Relaxed structures from a DFT study of these cases:
- an O vacancy with added N near the interface of amorphous Al2O3 on amorphous InGaZnO4
- an O vacancy near the interface of amorphous Al2O3 on amorphous InGaZnO4

They can include metastable forms and reference structures, such as a clean host or a free molecule. Learned potentials proposed many of the starting structures, and made any amorphous part.

A periodic cell (Al52Ga20In20NO157Zn20, charge +2, net moment 1 μB), relaxed in r2SCAN:
270
Lattice="11 0 0 0 11 0 0 0 25.6374" pbc="T T T"
O 7.594 9.494 0.225
Ga 8.322 3.766 0.321
O 0.296 9.927 0.251
In 2.601 3.957 0.513
Zn 6.986 0.267 0.71
Zn 3.574 0.543 0.686
O 5.717 7.196 0.663
Ga 5.715 5.31 1.085
O 8.996 5.342 1.096
In 3.596 7.521 1.096
In 9.429 9.102 1.054
O 5.873 3.238 1.186
In 10.974 6.153 1.178
O 1.413 7.731 1.154
O 3.862 5.39 1.355
O 9.111 2.671 1.609
Zn 0.013 2.906 1.647
O 3.356 9.831 1.626
O 3.115 2.202 1.658
O 0.436 0.982 1.751
Zn 1.478 9.659 1.849
O 0.959 4.481 2.192
O 5.838 0.298 2.376
O 8.788 10.633 2.447
O 9.652 7.564 2.538
Ga 5.793 2.133 2.584
O 6.409 5.575 2.874
Zn 8.457 5.845 2.938
Ga 10.363 0.328 3.073
O 4.307 7.713 3.111
Ga 2.847 2.029 3.448
Zn 8.851 2.907 3.495
O 0.395 9.752 3.495
In 4.276 9.899 3.516
O 1.038 6.721 3.731
O 7.16 2.122 3.834
O 4.593 2.708 3.906
Zn 4.974 4.724 3.947
Ga 1.351 4.881 3.982
Ga 10.733 8.006 3.974
In 7.364 10.943 4.118
O 2.934 0.392 4.234
O 9.366 4.574 4.249
Zn 2.857 7.142 4.256
In 6.034 7.344 4.308
O 1.651 3.021 4.378
O 10.115 1.496 4.477
O 6.017 9.412 4.513
O 3.212 5.218 4.603
O 7.941 6.939 4.981
Zn 1.589 10.202 5.023
O 2.942 8.843 5.138
O 8.765 10.082 5.449
Ga 5.72 2.462 5.495
O 6.152 4.273 5.53
Zn 0.13 2.973 5.642
O 10.681 8.175 5.782
O 0.859 4.907 5.918
In 8.248 5.026 5.914
O 6.589 0.939 5.951
O 5.09 6.832 6.169
In 9.771 0.564 6.438
In 2.808 4.08 6.409
O 4.161 2.385 6.638
In 8.673 8.271 6.575
Zn 0.281 6.541 6.699
O 0.829 10.774 6.73
In 3.854 8.277 6.931
Zn 2.753 0.921 7.042
O 9.739 2.64 7.026
O 1.526 2.542 7.186
O 9.396 6.315 7.325
O 4.155 10.378 7.312
Zn 5.659 5.394 7.385
O 1.735 7.659 7.598
In 6.314 10.816 7.631
O 7.411 4.46 7.77
O 7.033 8.832 7.777
Ga 0.783 9.263 7.823
O 8.393 0.448 8.08
O 3.995 4.544 8.145
In 8.045 2.571 8.434
O 10.076 9.037 8.541
Ga 4.361 2.65 8.601
O 6.052 1.868 8.696
In 0.223 3.069 8.739
Zn 8.551 5.572 8.941
O 4.183 8.287 9.042
O 3.288 1.094 9.087
Ga 3.859 10.178 9.222
O 1.914 9.72 9.327
O 5.913 6.061 9.399
O 10.893 1.186 9.576
O 9.41 3.877 9.567
Zn 2.164 7.627 9.582
In 6.293 8.148 9.608
O 5.685 10.343 9.865
In 9.33 10.915 9.857
Zn 1.59 0.508 10.005
O 1.563 3.928 10.069
Ga 4.421 5.213 10.118
Ga 9.92 7.909 10.097
O 8.261 7.079 10.156
O 4.351 3.344 10.405
O 0.397 6.914 10.357
Zn 6.156 1.216 10.563
O 8.11 1.537 10.577
O 3.055 6.391 10.742
Ga 2.722 3.009 11.25
O 9.763 9.41 11.18
In 9.101 3.079 11.533
Zn 7.047 6.053 11.549
O 2.099 1.341 11.648
In 1.106 5.367 11.617
O 3.551 9.25 11.807
O 5.155 5.634 11.93
Ga 4.263 7.352 11.96
O 6.117 8.039 11.987
O 5.296 1.246 12.256
O 10.874 3.526 12.35
O 8.099 4.693 12.36
Zn 4.939 10.384 12.413
O 2.616 4.148 12.686
Ga 10.024 9.378 13.023
Ga 1.071 1.056 13.097
O 10.334 0.245 13.177
Zn 4.277 4.714 13.447
Ga 2.465 9.053 13.362
O 3.3 7.306 13.5
O 0.621 8.461 13.503
O 0.365 5.708 13.596
Ga 6.08 2.016 13.685
O 7.953 2.199 13.661
Ga 6.834 8.417 13.739
O 8.637 8.405 13.667
O 2.014 10.779 13.939
O 5.962 3.82 14.007
Al 7.805 4.136 14.016
O 6.143 10.128 13.976
Al 0.108 4.019 14.091
O 0.754 2.306 14.384
Al 0.608 7.068 14.658
In 9.63 1.444 14.772
O 9.459 3.758 14.893
O 7.565 5.633 15.01
O 5.824 7.573 15.219
O 3.275 9.16 15.17
O 4.186 5.651 15.33
Al 3.709 7.44 15.327
O 5.428 1.43 15.373
Al 6.061 10.799 15.585
O 2.007 6.739 15.657
Al 2.141 10.399 15.714
O 3.114 3.369 15.775
Al 5.899 5.674 15.787
O 10.298 7.312 15.805
O 9.033 10.581 15.815
O 0.745 4.258 15.93
Al 1.45 2.514 16.113
Al 2.498 5.04 16.056
Al 8.719 6.529 16.069
N 7.844 0.073 16.312
O 2.299 1.005 16.341
O 0.559 9.691 16.323
Al 4.648 2.742 16.401
O 8.21 8.208 16.497
Al 9.866 8.98 16.515
O 10.606 1.945 16.62
O 5.811 4.068 16.723
Al 9.838 3.611 16.752
O 5.54 9.695 16.814
Al 6.515 8.149 16.957
O 8.1 2.788 17.25
O 8.957 5.151 17.199
O 3.989 7.605 17.32
O 6.655 6.323 17.391
Al 7.298 4.342 17.637
O 2.804 10.157 17.671
O 2.523 5.202 17.831
Al 7.923 1.176 17.897
O 4.345 1.948 17.932
Al 4.229 9.246 17.891
O 1.599 2.619 18.075
Al 1.085 9.614 18.051
Al 2.689 1.084 18.169
Al 2.747 6.852 18.362
O 10.175 9.117 18.428
O 10.361 3.544 18.542
Al 10.934 1.807 18.649
O 1.392 7.97 18.551
O 6.495 0.517 18.657
Al 1.209 4.312 18.713
O 6.72 8.461 18.737
O 0.921 0.211 18.819
O 9.368 0.829 18.81
O 0.163 5.755 18.906
Al 7.228 6.765 19.175
Al 9.489 5.063 19.26
O 8.979 6.858 19.333
Al 10.742 7.43 19.284
O 7.521 4.739 19.351
Al 5.144 1.513 19.495
O 4.562 9.332 19.661
Al 9.506 10.297 19.663
Al 6.393 9.935 19.827
O 3.375 0.891 19.892
O 3.466 6.728 19.972
O 0.495 1.921 20.444
O 1.917 4.246 20.387
O 5.968 6.367 20.369
O 6.029 2.796 20.464
O 8.023 10.144 20.508
Al 1.014 0.202 20.722
Al 6.176 4.613 20.826
Al 4.868 7.747 20.772
O 5.596 0.343 20.89
O 2.103 9.764 20.851
O 9.806 4.727 20.974
O 0.147 7.492 21.003
Al 3.791 10.473 20.974
Al 2.981 5.478 21.115
O 10.498 10.333 21.062
Al 1.322 2.993 21.513
O 6.23 8.77 21.465
O 4.408 4.562 21.661
Al 6.63 1.653 21.847
Al 1.699 8.186 21.797
Al 0.087 5.796 21.852
O 3.639 8.248 22.026
O 1.848 6.295 22.193
Al 7.616 9.609 22.157
O 8.296 2.342 22.266
O 7.219 4.857 22.323
Al 8.902 4.202 22.419
O 1.02 0.481 22.529
O 2.719 2.453 22.521
O 0.464 3.984 22.66
O 3.894 10.937 22.776
Al 4.168 3.364 22.946
Al 10.636 10.245 22.878
O 7.008 0.098 23.013
O 9.095 9.084 22.996
O 5.636 2.393 23.145
O 9.813 5.953 23.115
Al 2.49 0.851 23.323
O 0.8 8.873 23.287
O 5.047 6.441 23.599
Al 6.604 5.769 23.726
Al 4.169 7.912 23.658
Al 9.301 7.473 23.787
Al 5.375 10.836 23.768
Al 8.74 1.735 23.892
O 10.031 0.539 24.191
O 9.342 3.552 24.22
O 7.6 7.181 24.204
O 5.383 9.128 24.261
Al 0.129 3.949 24.355
O 4.088 3.482 24.709
O 2.853 8.056 24.787
O 2.169 0.531 24.98
Al 5.742 2.647 25.041
Al 1.07 8.407 25.029
O 6.721 4.62 25.112
O 7.53 1.96 25.193
O 1.027 5.165 25.232
O 10.296 7.677 25.243
Al 6.579 8.234 25.218
O 5.226 0.816 25.255
O 0.617 2.587 25.358
Al 0.467 0.755 25.516

A periodic cell (Al52Ga20In20NO157Zn20, charge +3), relaxed in r2SCAN:
270
Lattice="11 0 0 0 11 0 0 0 25.6374" pbc="T T T"
O 7.597 9.493 0.232
Ga 8.32 3.768 0.321
O 0.3 9.928 0.255
In 2.605 3.96 0.516
O 5.702 7.185 0.634
Zn 7.001 0.271 0.725
Zn 3.582 0.544 0.697
Ga 5.718 5.309 1.083
O 8.992 5.351 1.083
In 3.596 7.519 1.107
In 9.433 9.105 1.057
O 5.891 3.248 1.186
In 10.974 6.157 1.181
O 1.417 7.733 1.163
O 3.866 5.386 1.371
O 9.119 2.679 1.607
O 3.356 9.835 1.638
O 3.129 2.208 1.662
Zn 0.021 2.914 1.651
O 0.445 0.989 1.755
Zn 1.479 9.66 1.856
O 0.96 4.494 2.196
O 5.837 0.307 2.383
O 8.781 10.648 2.437
O 9.652 7.571 2.544
Ga 5.786 2.144 2.583
O 6.413 5.593 2.87
Zn 8.455 5.856 2.924
Ga 10.357 0.339 3.064
O 4.31 7.721 3.119
Ga 2.851 2.039 3.451
Zn 8.847 2.922 3.49
O 0.389 9.764 3.497
In 4.274 9.91 3.527
O 7.156 2.139 3.834
O 1.034 6.738 3.751
O 4.594 2.728 3.907
Zn 4.969 4.743 3.932
Ga 1.354 4.897 3.984
Ga 10.727 8.022 3.985
In 7.357 10.955 4.114
O 9.367 4.591 4.238
O 2.942 0.41 4.256
Zn 2.853 7.162 4.264
In 6.034 7.358 4.317
O 1.658 3.038 4.375
O 10.113 1.51 4.466
O 6.011 9.428 4.532
O 3.215 5.239 4.61
O 7.944 6.965 4.984
Zn 1.586 10.219 5.02
O 2.943 8.861 5.15
O 8.76 10.086 5.436
Ga 5.732 2.482 5.485
O 6.154 4.296 5.526
Zn 0.135 2.978 5.628
O 10.69 8.205 5.798
O 0.861 4.911 5.923
In 8.251 5.049 5.898
O 6.601 0.962 5.953
O 5.107 6.853 6.191
In 9.768 0.571 6.413
In 2.813 4.091 6.403
O 4.175 2.409 6.641
In 8.668 8.29 6.577
Zn 0.293 6.553 6.685
O 0.819 10.79 6.726
In 3.855 8.288 6.941
Zn 2.772 0.931 7.03
O 9.754 2.641 7.017
O 1.541 2.541 7.171
O 9.406 6.338 7.307
O 4.167 10.392 7.329
Zn 5.668 5.386 7.366
O 1.74 7.666 7.6
In 6.314 10.835 7.627
O 7.423 4.484 7.764
O 7.045 8.862 7.808
Ga 0.772 9.264 7.794
O 8.398 0.462 8.066
O 4.003 4.568 8.155
In 8.054 2.584 8.403
Ga 4.361 2.663 8.601
O 10.075 9.054 8.554
O 6.058 1.885 8.684
In 0.244 3.064 8.716
Zn 8.597 5.591 8.914
O 3.282 1.117 9.093
O 4.192 8.294 9.054
Ga 3.849 10.191 9.235
O 1.908 9.737 9.303
O 9.438 3.896 9.529
O 5.938 6.049 9.451
Zn 2.149 7.66 9.587
In 6.296 8.161 9.623
O 10.879 1.229 9.65
In 9.332 10.916 9.836
O 5.659 10.365 9.921
Zn 1.582 0.512 10.003
O 1.583 3.917 10.059
Ga 4.389 5.229 10.097
Ga 9.917 7.923 10.107
O 8.262 7.08 10.158
O 4.368 3.362 10.415
O 0.391 6.924 10.36
Zn 6.152 1.289 10.554
O 8.112 1.546 10.56
O 3.037 6.398 10.735
Ga 2.734 2.992 11.249
O 9.754 9.426 11.193
Zn 7.021 5.892 11.371
In 9.153 3.07 11.465
In 1.125 5.367 11.586
O 2.096 1.331 11.658
O 3.489 9.268 11.768
O 5.16 5.719 11.939
Ga 4.232 7.4 11.938
O 6.031 8.231 11.968
O 5.279 1.198 12.226
Zn 5.115 10.261 12.19
O 10.889 3.516 12.341
O 8.079 4.627 12.303
O 2.624 4.151 12.674
Ga 10.019 9.359 13.03
Ga 1.073 1.056 13.105
O 10.315 0.233 13.24
Zn 4.273 4.753 13.419
Ga 2.483 9.096 13.353
O 3.302 7.346 13.506
O 0.624 8.471 13.518
Ga 6.008 2.01 13.65
O 0.396 5.705 13.575
O 7.888 2.184 13.712
Ga 6.832 8.431 13.719
O 8.638 8.381 13.688
O 5.927 3.819 13.962
Al 7.77 4.111 13.97
O 6.152 10.143 13.967
O 1.968 10.773 13.979
Al 0.123 4.028 14.068
O 0.774 2.326 14.378
Al 0.633 7.06 14.632
In 9.624 1.536 14.714
O 9.461 3.769 14.852
O 7.552 5.611 14.969
O 5.851 7.581 15.219
O 3.302 9.189 15.194
O 5.309 1.454 15.336
O 4.183 5.661 15.323
Al 3.71 7.453 15.325
Al 5.883 10.821 15.53
O 2.012 6.747 15.662
Al 2.123 10.386 15.738
O 3.085 3.379 15.793
Al 5.897 5.672 15.764
O 10.328 7.226 15.81
O 8.666 10.501 15.814
O 0.712 4.25 15.955
Al 8.715 6.486 16.023
Al 1.447 2.506 16.113
Al 2.491 5.051 16.064
N 7.719 0.156 16.312
O 2.282 0.992 16.363
Al 4.618 2.759 16.413
O 0.539 9.668 16.381
O 8.27 8.194 16.514
O 10.569 1.912 16.581
Al 9.97 8.807 16.634
Al 9.876 3.623 16.728
O 5.804 4.07 16.707
O 5.577 9.7 16.812
Al 6.545 8.14 16.943
O 8.077 2.76 17.232
O 8.951 5.125 17.166
O 4.009 7.601 17.324
O 6.686 6.321 17.363
Al 7.299 4.332 17.615
O 2.821 10.143 17.692
O 2.529 5.197 17.839
O 4.342 1.942 17.944
Al 4.256 9.237 17.904
Al 7.903 1.202 17.971
O 1.577 2.607 18.075
Al 1.127 9.598 18.117
Al 2.684 1.075 18.186
Al 2.779 6.84 18.378
O 10.335 3.513 18.531
O 10.195 9.071 18.482
O 1.401 7.932 18.561
O 6.489 0.484 18.678
Al 10.929 1.794 18.673
Al 1.219 4.3 18.721
O 6.739 8.453 18.724
O 0.922 0.207 18.831
O 9.37 0.79 18.801
O 0.155 5.72 18.907
Al 7.237 6.751 19.168
O 7.528 4.714 19.332
Al 9.483 5.029 19.277
O 8.987 6.829 19.335
Al 10.755 7.385 19.322
Al 5.125 1.494 19.52
O 4.575 9.308 19.67
Al 9.508 10.271 19.691
O 3.371 0.866 19.906
Al 6.395 9.902 19.856
O 3.481 6.714 19.991
O 1.924 4.233 20.391
O 5.977 6.347 20.352
O 0.489 1.916 20.455
O 6.043 2.771 20.46
O 8.024 10.134 20.525
Al 1.016 0.197 20.74
Al 6.178 4.593 20.825
Al 4.881 7.718 20.799
O 2.086 9.742 20.828
O 5.597 0.322 20.9
O 9.814 4.703 20.987
O 0.151 7.465 21.029
Al 3.783 10.429 20.995
Al 2.99 5.459 21.127
O 10.501 10.331 21.08
Al 1.327 2.985 21.525
O 6.249 8.744 21.465
O 4.418 4.536 21.651
Al 1.7 8.176 21.812
Al 6.638 1.635 21.859
Al 0.101 5.772 21.883
O 3.644 8.287 22.025
O 1.869 6.29 22.204
Al 7.621 9.595 22.179
O 8.3 2.33 22.271
O 7.219 4.849 22.316
Al 8.897 4.191 22.43
O 1.034 0.472 22.536
O 2.726 2.446 22.524
O 0.489 3.991 22.671
O 3.896 10.931 22.784
Al 10.642 10.24 22.898
O 7.01 0.087 23.02
Al 4.175 3.353 22.951
O 9.105 9.076 23.008
O 5.638 2.378 23.147
O 9.814 5.94 23.128
Al 2.499 0.85 23.336
O 0.81 8.87 23.294
O 5.05 6.453 23.526
Al 6.6 5.772 23.714
Al 4.172 7.921 23.66
Al 9.304 7.462 23.799
Al 5.377 10.841 23.781
Al 8.751 1.733 23.901
O 10.041 0.537 24.196
O 9.35 3.545 24.219
O 7.597 7.181 24.2
O 5.39 9.13 24.26
Al 0.134 3.951 24.365
O 4.096 3.487 24.71
O 2.859 8.05 24.792
O 2.176 0.53 24.99
Al 5.75 2.65 25.044
Al 1.077 8.405 25.039
O 6.716 4.62 25.097
O 7.537 1.96 25.196
O 1.031 5.17 25.236
O 10.302 7.676 25.249
Al 6.585 8.237 25.22
O 5.232 0.82 25.265
O 0.628 2.589 25.361
Al 0.476 0.758 25.526

A periodic cell (Al52Ga20In20NO157Zn20, net moment 1 μB), relaxed in r2SCAN:
270
Lattice="11 0 0 0 11 0 0 0 25.6374" pbc="T T T"
O 7.587 9.476 0.239
O 0.285 9.914 0.25
Ga 8.292 3.736 0.325
In 2.577 3.946 0.506
Zn 6.92 0.24 0.661
Zn 3.567 0.532 0.689
O 5.717 7.181 0.66
Ga 5.704 5.297 1.085
O 8.982 5.312 1.084
In 3.591 7.512 1.084
O 1.401 7.712 1.127
In 9.424 9.086 1.083
O 5.878 3.219 1.183
In 10.96 6.134 1.16
O 3.849 5.384 1.322
O 3.1 2.197 1.638
O 9.072 2.647 1.624
O 3.366 9.793 1.588
Zn 10.977 2.884 1.653
O 0.41 0.964 1.761
Zn 1.49 9.633 1.839
O 0.937 4.459 2.175
O 5.813 0.276 2.317
O 9.679 7.513 2.538
O 8.84 10.552 2.548
Ga 5.832 2.093 2.576
O 6.424 5.55 2.866
Zn 8.472 5.782 2.948
Ga 10.415 0.287 3.142
O 4.354 7.699 3.091
Ga 2.885 2.01 3.436
Zn 8.878 2.833 3.54
O 0.447 9.704 3.501
In 4.336 9.878 3.471
O 1.12 6.704 3.692
O 7.18 2.038 3.843
O 4.634 2.669 3.891
Zn 5.033 4.682 3.984
Ga 1.372 4.859 3.962
Ga 10.786 7.946 3.965
O 2.953 0.343 4.151
O 9.364 4.529 4.249
In 7.474 10.91 4.235
O 1.665 2.989 4.348
Zn 2.936 7.109 4.287
In 6.092 7.329 4.301
O 10.119 1.439 4.542
O 6.09 9.399 4.46
O 3.242 5.171 4.556
O 7.976 6.906 5.029
Zn 1.654 10.156 5.026
O 3.028 8.824 5.139
Ga 5.766 2.398 5.508
O 6.215 4.21 5.529
Zn 0.141 2.901 5.638
O 8.828 10.086 5.632
O 10.717 8.092 5.758
O 0.867 4.876 5.877
O 6.683 0.914 6.026
In 8.307 4.987 5.962
O 5.096 6.801 6.114
In 2.817 4.024 6.353
O 4.171 2.311 6.563
In 9.845 0.516 6.703
Zn 0.339 6.507 6.729
In 8.752 8.227 6.664
O 0.915 10.725 6.731
In 3.951 8.282 6.947
Zn 2.786 0.893 7.058
O 9.742 2.628 7.057
O 1.525 2.509 7.153
O 4.222 10.376 7.325
Zn 5.67 5.374 7.365
O 9.454 6.249 7.377
O 1.823 7.628 7.595
In 6.432 10.816 7.745
O 7.441 4.433 7.798
O 7.052 8.787 7.814
Ga 0.872 9.233 7.855
O 4.008 4.495 8.018
O 8.475 0.41 8.356
In 8.083 2.565 8.526
Ga 4.406 2.702 8.528
O 10.163 8.909 8.469
O 6.069 1.887 8.657
In 0.273 3.092 8.746
Zn 8.535 5.546 9.008
O 3.342 1.159 9.066
O 4.224 8.303 9.07
Ga 3.898 10.198 9.223
O 5.948 6.097 9.268
O 1.976 9.747 9.324
O 10.96 1.109 9.379
O 9.485 3.87 9.623
Zn 2.271 7.581 9.575
In 6.33 8.14 9.671
O 5.692 10.399 9.878
Zn 1.657 0.551 9.986
O 1.658 3.964 10.013
Ga 9.992 7.938 10.06
O 8.33 7.073 10.222
Ga 4.704 5.276 10.313
In 9.399 0.195 10.366
O 4.521 3.411 10.382
O 0.495 6.968 10.397
Zn 6.046 1.351 10.571
O 7.978 1.734 10.644
O 3.204 6.376 10.764
Ga 2.846 3.071 11.164
O 9.723 9.362 11.255
O 2.224 1.413 11.599
In 9.232 3.066 11.64
In 1.203 5.399 11.651
O 3.408 9.335 11.801
O 5.426 5.879 12.018
Zn 7.504 6.319 11.966
Ga 4.229 7.475 11.976
O 5.917 8.422 11.979
O 5.25 1.172 12.282
O 0.031 3.681 12.308
Zn 5.057 10.276 12.325
O 10.153 1.055 12.365
O 8.117 4.592 12.444
O 2.784 4.21 12.593
Ga 0.952 1.268 12.867
Ga 9.788 8.903 13.055
O 8.299 7.733 13.231
Ga 2.273 9.11 13.27
Zn 4.382 4.804 13.405
O 0.529 8.295 13.396
O 3.223 7.345 13.48
Ga 6.014 1.921 13.729
O 0.462 5.684 13.654
O 7.867 2.134 13.831
Ga 6.688 8.399 13.822
O 1.489 10.768 13.807
O 5.89 3.738 13.993
Al 0.053 4.033 14.107
Al 7.732 4.048 14.077
O 6.259 10.155 14.086
O 0.669 2.307 14.348
O 9.447 10.079 14.409
In 9.58 1.187 14.615
Al 0.565 7.053 14.694
O 9.411 3.829 14.862
O 7.41 5.574 15.036
O 2.982 9.212 15.094
O 5.632 7.572 15.209
O 4.082 5.651 15.303
Al 3.587 7.493 15.291
O 5.457 1.393 15.452
O 10.123 7.405 15.615
Al 1.813 10.445 15.574
O 1.935 6.75 15.728
Al 6.276 10.833 15.72
O 3.055 3.33 15.769
Al 5.771 5.673 15.827
O 0.7 4.234 15.941
Al 2.45 5.012 16.032
Al 8.633 6.524 15.989
Al 1.364 2.489 16.075
Al 9.495 9.3 16.052
O 8.003 8.217 16.238
O 2.194 0.971 16.282
O 0.289 9.809 16.343
Al 4.591 2.701 16.392
N 8.071 10.88 16.435
O 10.477 1.881 16.524
Al 9.722 3.553 16.683
O 5.703 4.07 16.755
O 5.461 9.722 16.802
Al 6.381 8.156 16.943
O 8.024 2.785 17.216
O 8.883 5.158 17.163
O 3.917 7.657 17.273
O 6.553 6.347 17.391
Al 7.232 4.329 17.611
O 2.649 10.157 17.707
Al 7.949 1.138 17.83
O 2.482 5.194 17.812
Al 4.106 9.31 17.842
O 4.253 1.9 17.913
O 1.51 2.589 18.042
Al 0.875 9.614 18.032
Al 2.588 1.028 18.138
Al 2.658 6.874 18.29
O 10.297 3.541 18.482
O 1.302 7.967 18.486
O 6.478 0.529 18.626
O 10.129 9.138 18.61
Al 10.871 1.819 18.689
Al 1.145 4.313 18.658
O 6.709 8.478 18.705
O 0.827 0.224 18.844
O 9.305 0.915 18.915
O 0.107 5.759 18.9
Al 7.171 6.773 19.143
Al 9.437 5.061 19.214
O 7.452 4.731 19.325
O 8.913 6.835 19.314
Al 10.658 7.464 19.261
Al 5.091 1.507 19.457
O 4.518 9.346 19.619
Al 9.461 10.345 19.71
Al 6.358 9.953 19.775
O 3.3 0.892 19.89
O 3.405 6.751 19.908
O 1.878 4.245 20.343
O 5.912 6.376 20.341
O 5.966 2.797 20.444
O 0.459 1.94 20.467
O 7.96 10.164 20.515
Al 0.966 0.21 20.735
Al 4.811 7.763 20.716
Al 6.133 4.618 20.788
O 5.544 0.349 20.857
O 9.757 4.713 20.941
O 2.049 9.76 20.863
Al 3.737 10.478 20.942
Al 2.936 5.492 21.05
O 0.089 7.49 20.991
O 10.428 10.401 21.128
O 6.171 8.768 21.448
Al 1.31 3.013 21.498
O 4.36 4.583 21.632
Al 6.583 1.653 21.814
Al 0.038 5.796 21.808
Al 1.644 8.178 21.774
O 3.599 8.218 22.004
Al 7.564 9.6 22.139
O 1.805 6.285 22.15
O 8.255 2.337 22.251
O 7.178 4.856 22.296
Al 8.862 4.192 22.39
O 2.697 2.466 22.52
O 1.003 0.482 22.554
O 0.43 3.986 22.642
O 3.859 10.927 22.758
Al 4.143 3.389 22.928
Al 10.6 10.252 22.901
O 6.959 0.095 22.992
O 9.04 9.081 23.002
O 5.609 2.415 23.122
O 9.775 5.948 23.089
Al 2.474 0.861 23.324
O 0.754 8.858 23.284
O 5.019 6.42 23.617
Al 4.147 7.895 23.631
Al 6.579 5.755 23.714
Al 5.337 10.817 23.74
Al 9.276 7.469 23.774
Al 8.712 1.732 23.873
O 9.996 0.533 24.205
O 9.312 3.541 24.204
O 7.577 7.161 24.198
Al 0.099 3.935 24.338
O 5.367 9.112 24.25
O 4.066 3.484 24.697
O 2.835 8.049 24.766
O 2.154 0.539 24.985
Al 5.719 2.65 25.02
Al 1.05 8.393 25.018
O 6.697 4.598 25.096
O 5.193 0.813 25.215
O 7.504 1.945 25.177
O 1.005 5.149 25.211
O 10.266 7.668 25.24
Al 6.568 8.221 25.212
O 0.577 2.577 25.357
Al 0.448 0.746 25.524
